Relaxed structures: F-43m CdTe(111)A on P63/mmc MoTe2(0001)

4 cells of CdTe(111)A on 7 of MoTe2(0001), with [1-10] along [5-4-10]; the film is strained by +1.6% and +1.6% in the plane and −1.3% along its normal. The learned potential PET-MAD placed the film on the substrate, for up to three pairs of terminations. DFT then relaxed up to 6 Å on each side of the interface, with the rest of the substrate held and the rest of the film rigid, and the same atoms of each slab alone.

The interface (24 Cd, 28 Mo and 80 Te atoms), relaxed in r2SCAN+rVV10:
132
Lattice="-1.7729 9.2123 0 -7.0916 -6.1415 0 0 0 64" pbc="T T F"
Te -7.097 -2.047 7.366
Te -3.551 -2.047 7.366
Te -5.324 1.024 7.366
Te -1.778 1.024 7.366
Te -7.097 4.094 7.366
Te -3.551 4.094 7.366
Te -1.778 7.165 7.366
Mo -7.099 -4.094 9.156
Mo -5.326 -1.023 9.156
Mo -1.78 -1.023 9.156
Mo -7.099 2.048 9.156
Mo -3.553 2.048 9.156
Mo -5.326 5.119 9.156
Mo -1.78 5.119 9.156
Te -7.098 -2.047 10.95
Te -3.552 -2.047 10.95
Te -5.325 1.023 10.95
Te -1.779 1.023 10.95
Te -7.098 4.094 10.95
Te -3.552 4.094 10.95
Te -1.779 7.165 10.95
Te -7.092 -4.094 14.427
Te -5.319 -1.024 14.427
Te -1.773 -1.024 14.427
Te -7.092 2.047 14.427
Te -3.546 2.047 14.427
Te -5.319 5.118 14.427
Te -1.773 5.118 14.427
Mo -7.092 -2.047 16.223
Mo -3.546 -2.047 16.223
Mo -5.319 1.024 16.223
Mo -1.773 1.024 16.223
Mo -7.092 4.094 16.223
Mo -3.546 4.094 16.223
Mo -1.773 7.165 16.223
Te -7.092 -4.094 18.018
Te -5.319 -1.024 18.018
Te -1.773 -1.024 18.018
Te -7.092 2.047 18.018
Te -3.546 2.047 18.018
Te -5.319 5.118 18.018
Te -1.773 5.118 18.018
Te -7.092 -2.047 21.547
Te -3.546 -2.047 21.547
Te -5.319 1.024 21.547
Te -1.773 1.024 21.547
Te -7.092 4.094 21.547
Te -3.546 4.094 21.547
Te -1.773 7.165 21.547
Mo -7.092 -4.094 23.342
Mo -5.319 -1.024 23.342
Mo -1.773 -1.024 23.342
Mo -7.092 2.047 23.342
Mo -3.546 2.047 23.342
Mo -5.319 5.118 23.342
Mo -1.773 5.118 23.342
Te -7.092 -2.047 25.138
Te -3.546 -2.047 25.138
Te -5.319 1.024 25.138
Te -1.773 1.024 25.138
Te -7.092 4.094 25.138
Te -3.546 4.094 25.138
Te -1.773 7.165 25.138
Te -7.082 -4.102 28.613
Te -5.308 -1.015 28.619
Te -1.761 -1.016 28.618
Te -7.065 2.062 28.613
Te -3.534 2.055 28.618
Te -5.321 5.136 28.612
Te -1.761 5.126 28.589
Mo -7.099 -2.053 30.39
Mo -3.536 -2.041 30.416
Mo -5.309 1.032 30.417
Mo -1.76 1.03 30.416
Mo -7.081 4.101 30.419
Mo -3.537 4.124 30.388
Mo -1.742 7.163 30.389
Te -7.085 -4.083 32.209
Te -5.338 -1.033 32.183
Te -1.731 -1.032 32.182
Te -7.081 2.05 32.209
Te -3.534 2.093 32.179
Te -5.302 5.129 32.208
Te -1.761 5.126 32.193
Te -3.53 0.033 35.148
Cd -5.953 -0.413 36.744
Cd -2.707 2.353 36.748
Cd -3.703 7.374 36.747
Te -1.76 5.148 37.339
Cd -7.071 4.136 37.832
Te -4.43 -2.515 38.004
Te -0.86 0.529 37.991
Te -5.296 2.093 37.991
Cd -1.754 5.161 40.365
Cd -4.417 -2.527 40.803
Cd -0.86 0.554 40.793
Cd -5.306 2.094 40.793
Te -7.074 -3.032 41.574
Te -3.528 0.038 41.574
Te -7.96 1.574 41.574
Te -4.415 4.645 41.574
Cd -7.074 -3.032 44.407
Cd -3.529 0.038 44.407
Cd -7.961 1.574 44.407
Cd -4.415 4.644 44.407
Te -6.187 -0.473 45.293
Te -2.642 2.597 45.293
Te -7.074 4.133 45.293
Te -3.528 7.204 45.293
Cd -6.188 -0.474 48.127
Cd -2.642 2.597 48.127
Cd -7.074 4.133 48.127
Cd -3.529 7.204 48.127
Te -4.415 -2.52 49.013
Te -0.869 0.55 49.013
Te -5.301 2.086 49.013
Te -1.755 5.156 49.013
Cd -4.415 -2.521 51.846
Cd -0.869 0.55 51.846
Cd -5.301 2.085 51.846
Cd -1.756 5.156 51.846
Te -7.075 -3.032 52.666
Te -3.523 0.031 52.746
Te -7.972 1.571 52.744
Te -4.412 4.653 52.747
Cd -7.068 -3.036 55.493
Cd -3.926 0.498 55.5
Cd -7.361 1.682 55.498
Cd -4.604 4.068 55.499
Te -6.206 -0.544 56.671
Te -2.567 2.607 56.666
Te -7.112 4.182 56.66

The strained slab of F-43m CdTe(111)A alone (24 Cd and 24 Te atoms), relaxed in r2SCAN+rVV10:
48
Lattice="-1.7729 9.2123 0 -7.0916 -6.1415 0 0 0 35.84" pbc="T T F"
Te -4.412 4.652 7.082
Cd -2.839 2.833 8.787
Cd -6.774 4.196 8.786
Cd -3.626 6.921 8.787
Te -0.87 0.55 9.396
Cd -6.185 -0.463 9.922
Te -4.416 -2.517 10.061
Te -5.298 2.096 10.07
Te -1.753 5.158 10.063
Cd -0.867 0.558 12.393
Cd -4.418 -2.509 12.867
Cd -5.302 2.083 12.874
Cd -1.746 5.163 12.868
Te -7.073 -3.029 13.632
Te -3.527 0.042 13.632
Te -7.96 1.577 13.632
Te -4.414 4.648 13.632
Cd -7.074 -3.029 16.465
Cd -3.528 0.041 16.465
Cd -7.96 1.577 16.465
Cd -4.414 4.648 16.465
Te -6.187 -0.47 17.351
Te -2.641 2.601 17.351
Te -7.073 4.136 17.351
Te -3.527 7.207 17.351
Cd -6.187 -0.47 20.185
Cd -2.641 2.6 20.185
Cd -7.074 4.136 20.185
Cd -3.528 7.207 20.185
Te -4.414 -2.517 21.07
Te -0.868 0.553 21.07
Te -5.3 2.089 21.07
Te -1.754 5.16 21.07
Cd -4.414 -2.517 23.904
Cd -0.868 0.553 23.904
Cd -5.301 2.089 23.904
Cd -1.755 5.159 23.904
Te -7.074 -3.029 24.724
Te -3.522 0.034 24.804
Te -7.971 1.574 24.802
Te -4.411 4.657 24.805
Cd -7.067 -3.032 27.551
Cd -3.925 0.501 27.558
Cd -7.36 1.685 27.556
Cd -4.603 4.071 27.557
Te -6.205 -0.541 28.729
Te -2.566 2.61 28.724
Te -7.111 4.185 28.718
